Relaxed structures from a DFT study of one Fe atom on free-standing monolayer h-BN with a Stone-Wales defect

They can include metastable forms and reference structures, such as a clean host or a free molecule. Learned potentials proposed many of the starting structures, and made any amorphous part.

A slab (B36FeN36, net moment 2 μB), relaxed in r2SCAN+rVV10:
73
Lattice="14.9964 0 0 -7.4982 12.9873 0 0 0 14" pbc="T T F"
N 6.774 10.254 5.837
B 5.536 11.009 5.909
B 7.928 11.099 6.003
N 5.663 12.446 5.971
B 6.826 8.873 6.112
N 4.291 10.357 6.082
B 7.117 12.574 6.06
B 11.98 0.281 6.25
N 5.578 8.199 6.29
N 8.112 8.234 6.281
B 4.328 8.938 6.297
B 9.326 9.017 6.334
N -5.735 10.496 6.265
B 3.094 11.146 6.255
N 3.17 12.595 6.29
N 1.834 10.461 6.431
B 9.413 0.337 6.46
N 12.026 1.733 6.495
B 8.144 6.805 6.48
N -4.409 8.311 6.496
N -3.226 10.531 6.538
B 0.587 11.195 6.511
B -4.502 11.271 6.477
N 0.622 12.636 6.519
N 0.287 0.676 6.581
N 9.451 1.776 6.559
B 10.738 2.469 6.567
N 10.704 3.922 6.643
B 9.437 4.649 6.633
N 6.895 6.097 6.61
N 9.406 6.097 6.562
B 5.626 6.806 6.593
B 10.633 6.85 6.581
N 3.09 8.281 6.577
B 1.843 9.026 6.587
B -3.183 9.069 6.567
N -0.685 10.5 6.584
B -1.949 11.229 6.593
B 6.859 0.371 6.653
B 8.187 2.5 6.678
B 13.277 2.467 6.738
N 8.18 3.941 6.699
B 11.939 4.664 6.743
N -3.106 6.127 6.715
N -1.924 8.343 6.691
B -0.67 9.058 6.678
N -4.531 12.739 6.674
N -1.937 12.671 6.665
B 4.298 0.416 6.81
N 6.91 1.806 6.756
B 6.92 4.667 6.765
B -1.888 6.894 6.795
N 0.589 8.336 6.759
N -0.348 1.92 6.897
B 5.668 2.534 6.94
N -1.79 3.938 6.887
N 4.388 6.144 6.874
B 3.131 6.877 6.864
B 1.759 0.639 6.954
N 5.669 3.977 6.967
N -0.637 6.19 6.992
B 0.616 6.909 6.971
N 4.4 1.843 7.059
B 4.426 4.728 7.08
B -0.601 4.75 7.11
N 1.886 6.212 7.111
B 3.214 2.625 7.33
B 0.746 2.721 7.331
N 3.188 4.062 7.348
B 1.927 4.8 7.336
N 1.966 1.969 7.443
N 0.663 4.123 7.416
Fe -6.8 11.938 8.163

A slab (B36FeN36, net moment 2 μB), relaxed in r2SCAN+rVV10:
73
Lattice="14.9964 0 0 -7.4982 12.9873 0 0 0 14" pbc="T T F"
N 1.966 1.973 5.652
B 0.732 2.706 5.72
N 0.661 4.112 5.71
B 3.206 2.626 5.824
N 3.181 4.057 5.842
B 1.92 4.79 5.841
N -0.377 1.869 6.017
B -0.61 4.734 5.987
B 1.734 0.635 6.064
N 4.384 1.831 6.086
B 4.417 4.721 6.121
N -0.644 6.172 6.128
N 1.879 6.198 6.079
N 0.254 0.576 6.244
B 5.653 2.523 6.218
N -1.801 3.915 6.161
N 5.656 3.965 6.219
B 0.607 6.894 6.185
B 4.277 0.401 6.279
B 13.264 2.434 6.258
B 11.931 4.641 6.325
N 4.38 6.135 6.331
B -1.897 6.875 6.3
B 3.123 6.867 6.332
N -4.578 12.713 6.348
N 6.894 1.791 6.374
B 8.174 2.485 6.442
N 8.167 3.926 6.438
N 10.692 3.903 6.43
B 6.909 4.655 6.404
N -3.115 6.105 6.366
N -1.933 8.325 6.396
N 0.58 8.321 6.387
B -0.681 9.042 6.43
N -1.961 12.655 6.423
B 6.841 0.355 6.454
N 12.013 1.711 6.532
N 9.438 1.76 6.531
B 10.726 2.45 6.496
B 9.427 4.633 6.479
B 10.626 6.828 6.514
B -3.194 9.048 6.5
N -3.242 10.511 6.494
N -0.699 10.486 6.509
B -1.966 11.21 6.474
B 9.399 0.321 6.634
N 6.885 6.085 6.565
N 9.396 6.08 6.56
B 5.621 6.802 6.59
N -4.416 8.287 6.59
N 3.083 8.273 6.6
B 1.833 9.013 6.569
B -4.529 11.231 6.552
B 0.574 11.181 6.599
N 0.605 12.621 6.581
B 8.137 6.792 6.674
N 1.823 10.45 6.702
B 11.97 0.269 6.823
B 9.324 8.995 6.784
N -5.735 10.464 6.835
N 3.156 12.583 6.806
N 5.578 8.202 6.867
N 8.107 8.221 6.874
B 4.324 8.937 6.864
B 3.086 11.138 6.87
B 6.828 8.88 7.041
N 4.29 10.358 7.058
N 5.651 12.451 7.132
B 7.107 12.615 7.055
B 5.537 11.019 7.225
B 7.966 11.075 7.229
N 6.78 10.268 7.319
Fe -6.236 12.732 8.348

A slab (B36FeN36, net moment 2 μB), relaxed in r2SCAN+rVV10:
73
Lattice="14.9964 0 0 -7.4982 12.9873 0 0 0 14" pbc="T T F"
N 1.975 1.96 5.73
N 0.665 4.098 5.74
B 3.225 2.613 5.843
B 0.748 2.697 5.775
N 3.19 4.044 5.843
B 1.928 4.776 5.856
B -0.607 4.719 6.028
B 1.772 0.606 6.118
N 4.399 1.813 6.067
N -0.365 1.855 6.08
B 4.428 4.705 6.123
N 1.884 6.181 6.094
B 4.286 0.374 6.25
B 5.666 2.504 6.206
N -1.796 3.899 6.216
N 5.666 3.947 6.219
N -0.642 6.155 6.165
B 0.611 6.876 6.211
N 0.275 0.545 6.275
B 13.257 2.421 6.318
N 4.386 6.117 6.345
B -1.896 6.859 6.35
N -4.552 12.688 6.313
B 6.85 0.334 6.446
N 6.905 1.771 6.365
B 6.917 4.636 6.424
B 11.934 4.627 6.382
N -3.112 6.089 6.425
B 3.128 6.847 6.351
N -1.932 8.308 6.444
N 0.583 8.301 6.415
N -1.949 12.634 6.408
N 9.445 1.739 6.547
B 10.73 2.43 6.529
B 8.182 2.465 6.452
N 8.175 3.907 6.462
N 10.698 3.885 6.479
B 9.432 4.615 6.522
B -0.679 9.024 6.464
N -3.244 10.497 6.54
N -0.696 10.466 6.533
B -1.964 11.191 6.492
B 9.406 0.299 6.647
N 12.016 1.689 6.564
N 6.891 6.065 6.601
N 9.401 6.061 6.614
B 5.624 6.778 6.628
B 10.628 6.815 6.576
N 3.085 8.25 6.631
B -3.194 9.035 6.555
B 1.836 8.992 6.596
B -4.532 11.23 6.587
B 0.577 11.16 6.615
N 0.612 12.6 6.587
B 8.142 6.773 6.723
N -4.417 8.275 6.654
N 1.825 10.428 6.726
B 11.977 0.239 6.842
B 9.321 8.989 6.842
N 3.161 12.559 6.822
N 5.577 8.172 6.926
N 8.11 8.201 6.928
B 4.325 8.911 6.907
N -5.746 10.463 6.885
B 3.088 11.114 6.895
B 6.828 8.848 7.098
N 4.289 10.333 7.094
N 5.657 12.42 7.134
B 7.134 12.561 7.089
B 5.538 10.992 7.247
B 7.938 11.065 7.171
N 6.781 10.238 7.352
Fe 0.435 1.253 8.27

A slab (B36FeN36, net moment 2 μB), relaxed in r2SCAN+rVV10:
73
Lattice="14.9964 0 0 -7.4982 12.9873 0 0 0 14" pbc="T T F"
N 14.715 0.03 5.458
B 6.12 12.748 6.083
Fe 0.198 0.243 7.327
N 5.414 12.468 7.268
B 11.82 0.339 7.785
B 5.574 11.107 7.819
N 11.91 1.772 7.923
B 8.132 11.222 7.946
N 6.872 10.475 7.96
B 10.667 2.51 8.112
B 13.194 2.49 8.086
N -5.625 10.497 8.126
N 3.123 12.613 8.131
B 1.982 0.391 8.23
N -0.554 1.82 8.158
N 9.407 1.8 8.219
N -1.843 3.95 8.241
N 10.658 3.956 8.191
B 11.909 4.679 8.23
N 8.142 8.311 8.206
B 6.89 9.026 8.165
B 9.387 9.038 8.186
N 4.37 10.438 8.191
B -4.353 11.191 8.249
B 3.122 11.17 8.224
B 9.387 0.36 8.263
B 8.163 2.528 8.322
N 8.159 3.97 8.316
B 9.411 4.686 8.256
N -3.1 6.13 8.284
N 9.401 6.135 8.26
B 8.152 6.861 8.274
B 10.648 6.858 8.26
N -4.36 8.31 8.251
N 5.647 8.303 8.303
B -3.107 9.021 8.311
B 4.387 9.004 8.341
N -3.111 10.467 8.327
N -4.321 12.633 8.335
B 4.423 0.371 8.438
B 6.906 0.365 8.424
N 1.927 1.814 8.426
N 6.914 1.808 8.417
B 0.642 2.545 8.373
B -0.602 4.681 8.383
B 6.911 4.695 8.381
N -0.606 6.13 8.424
N 6.905 6.14 8.35
B -1.854 6.851 8.358
B 5.654 6.859 8.387
N -1.859 8.298 8.373
B -0.61 9.016 8.424
B 1.889 9.013 8.445
N -0.61 10.461 8.427
N 1.886 10.456 8.381
B -1.855 11.186 8.402
B 0.639 11.182 8.404
N -1.839 12.629 8.443
N 0.649 12.625 8.389
N 4.419 1.811 8.493
B 3.175 2.54 8.501
B 5.668 2.534 8.466
N 0.659 3.983 8.475
N 3.163 3.979 8.543
N 5.663 3.976 8.465
B 1.905 4.696 8.526
B 4.412 4.698 8.505
N 1.9 6.137 8.528
N 4.407 6.141 8.485
B 0.643 6.849 8.481
B 3.149 6.853 8.501
N 0.641 8.295 8.47
N 3.143 8.295 8.462

A slab (B36FeN36), relaxed in r2SCAN+rVV10:
73
Lattice="14.9964 0 0 -7.4982 12.9873 0 0 0 14" pbc="T T F"
N 14.803 0.107 5.814
Fe -6.317 12.302 6.13
B 14.163 0.479 7.05
B 2.003 0.437 7.41
B 8.121 11.033 7.416
N -0.653 1.832 7.605
N 5.585 12.636 7.61
B 0.605 2.524 7.741
N -5.595 10.427 7.744
B 5.615 11.2 7.749
N -4.33 12.618 7.74
N 1.881 1.816 7.755
N 6.866 10.45 7.764
B -4.348 11.168 7.84
B 11.864 0.36 7.887
N 11.865 1.807 7.94
B 13.118 2.532 7.884
B 4.406 0.36 7.961
N 4.379 1.8 8.018
B 3.125 2.527 7.97
N 0.623 3.958 7.967
N 8.128 8.295 8.026
B 6.872 9.017 7.98
B 9.389 8.991 7.967
N -3.115 10.456 8.04
N 4.382 10.468 7.976
B 9.38 0.36 8.137
N 9.375 1.802 8.145
B 5.627 2.523 8.124
B 10.626 2.523 8.085
N -1.873 3.968 8.056
N 3.126 3.964 8.078
N 10.625 3.966 8.144
B -0.623 4.684 8.052
B 1.871 4.681 8.063
B 4.375 4.687 8.141
B 11.877 4.684 8.134
N -0.619 6.127 8.139
N 1.878 6.126 8.137
B 5.627 6.854 8.146
B 8.126 6.852 8.13
N -4.363 8.287 8.096
N 3.132 8.298 8.142
N 5.628 8.298 8.088
B -3.114 9.01 8.104
B 4.38 9.026 8.072
N 1.882 10.46 8.145
B -1.862 11.178 8.103
B 3.131 11.184 8.059
N -1.86 12.621 8.093
N 3.125 12.625 8.062
B 6.886 0.359 8.153
N 6.876 1.801 8.163
B 8.128 2.523 8.174
N 5.625 3.965 8.162
N 8.125 3.967 8.186
B 6.876 4.688 8.18
B 9.377 4.686 8.175
N -3.118 6.128 8.173
N 4.377 6.13 8.16
N 6.876 6.132 8.166
N 9.376 6.131 8.167
B -1.868 6.847 8.164
B 0.63 6.849 8.151
B 10.63 6.844 8.155
B 3.128 6.852 8.151
N -1.867 8.293 8.166
N 0.632 8.293 8.175
B -0.616 9.013 8.171
B 1.882 9.017 8.154
N -0.617 10.457 8.167
B 0.634 11.181 8.167
N 0.632 12.623 8.174

A slab (B36FeN36, net moment 2 μB), relaxed in r2SCAN+rVV10:
73
Lattice="14.9964 0 0 -7.4982 12.9873 0 0 0 14" pbc="T T F"
B 4.366 0.376 5.848
B 6.861 0.374 5.831
B 9.358 0.374 5.838
N 4.361 1.817 5.834
N 6.859 1.817 5.827
N 9.358 1.817 5.841
B 3.113 2.541 5.837
B 5.611 2.539 5.825
B 8.109 2.538 5.831
N -1.89 3.983 5.846
N 0.611 3.982 5.837
N 3.111 3.982 5.819
N 5.61 3.981 5.816
N 8.109 3.981 5.826
N 10.608 3.981 5.842
B -0.64 4.704 5.837
B 1.86 4.704 5.822
B 4.36 4.703 5.814
B 6.86 4.702 5.819
B 9.359 4.702 5.831
B 11.857 4.703 5.839
N -3.139 6.146 5.83
N -0.639 6.146 5.824
N 1.86 6.146 5.812
N 4.36 6.146 5.808
N 6.859 6.145 5.816
N 9.358 6.145 5.827
B -1.889 6.867 5.828
B 0.61 6.867 5.818
B 3.11 6.867 5.81
B 5.609 6.866 5.813
B 8.109 6.865 5.824
B 10.608 6.865 5.83
N -4.388 8.309 5.835
N -1.889 8.31 5.828
N 0.61 8.31 5.817
N 3.11 8.31 5.811
N 5.609 8.309 5.817
N 8.109 8.309 5.832
B -3.138 9.03 5.839
B -0.639 9.032 5.825
B 1.86 9.032 5.817
B 4.359 9.031 5.82
B 6.858 9.028 5.835
B 9.36 9.025 5.846
N -3.138 10.475 5.849
N -0.639 10.475 5.828
N 1.86 10.474 5.823
N 4.359 10.474 5.835
B -1.887 11.196 5.839
B 0.611 11.196 5.827
B 3.109 11.196 5.835
N -1.888 12.639 5.836
N 0.61 12.639 5.829
N 3.108 12.639 5.845
B 1.878 0.383 5.915
B 11.854 0.373 5.879
N -0.64 1.825 5.911
N 1.861 1.818 5.863
N 11.857 1.817 5.882
B 0.608 2.542 5.874
B 10.608 2.538 5.856
B 13.106 2.542 5.88
N -5.636 10.471 5.873
N 6.859 10.473 5.861
B -4.385 11.194 5.871
B 5.604 11.197 5.872
B 8.11 11.176 5.913
N -4.385 12.639 5.874
N 5.601 12.636 5.91
B 14.339 0.384 6.038
N -6.878 12.633 6.027
Fe -7.184 12.81 8.192

A slab (B36FeN36, net moment 2 μB), relaxed in r2SCAN+rVV10:
73
Lattice="14.9964 0 0 -7.4982 12.9873 0 0 0 14" pbc="T T F"
B 4.39 0.375 5.943
B 6.887 0.375 5.938
B 9.383 0.376 5.936
B 11.874 0.38 5.94
N 4.388 1.818 5.948
N 6.887 1.818 5.939
N 9.386 1.818 5.931
N 11.884 1.822 5.922
B 5.637 2.539 5.943
B 8.136 2.54 5.933
B 10.634 2.542 5.924
B 13.134 2.547 5.929
N -1.861 3.987 5.917
N 0.64 3.986 5.94
N 3.138 3.982 5.948
N 5.638 3.982 5.941
N 8.137 3.982 5.929
N 10.636 3.984 5.918
B -0.61 4.707 5.928
B 1.89 4.705 5.943
B 4.388 4.703 5.943
B 6.887 4.703 5.933
B 9.386 4.704 5.921
B 11.885 4.706 5.915
N -3.11 6.148 5.914
N -0.61 6.148 5.925
N 1.889 6.147 5.937
N 4.388 6.146 5.938
N 6.887 6.146 5.928
N 9.387 6.147 5.917
B -1.86 6.869 5.92
B 0.639 6.869 5.932
B 3.139 6.867 5.938
B 5.638 6.867 5.933
B 8.137 6.867 5.921
B 10.637 6.868 5.915
N -4.359 8.31 5.914
N -1.86 8.312 5.921
N 0.639 8.312 5.932
N 3.138 8.31 5.937
N 5.638 8.31 5.93
N 8.138 8.309 5.917
B -3.109 9.032 5.92
B -0.61 9.033 5.929
B 1.888 9.032 5.936
B 4.387 9.029 5.936
B 6.889 9.029 5.923
B 9.389 9.03 5.915
N -5.606 10.473 5.916
N -3.109 10.475 5.925
N -0.61 10.476 5.932
N 1.888 10.475 5.936
N 4.385 10.472 5.937
N 6.89 10.472 5.922
B -4.357 11.196 5.928
B -1.86 11.197 5.932
B 0.638 11.197 5.936
B 3.136 11.196 5.938
B 5.636 11.184 5.939
B 8.144 11.192 5.928
N -4.356 12.639 5.94
N -1.86 12.64 5.937
N 0.638 12.64 5.937
N 3.134 12.64 5.937
N 5.63 12.636 5.931
B 1.895 0.374 5.954
B 14.394 0.38 6.003
N -0.612 1.83 5.952
N 1.889 1.818 5.961
B 0.641 2.545 5.954
B 3.139 2.539 5.954
N -6.85 12.633 5.952
Fe 6.242 12.966 8.086
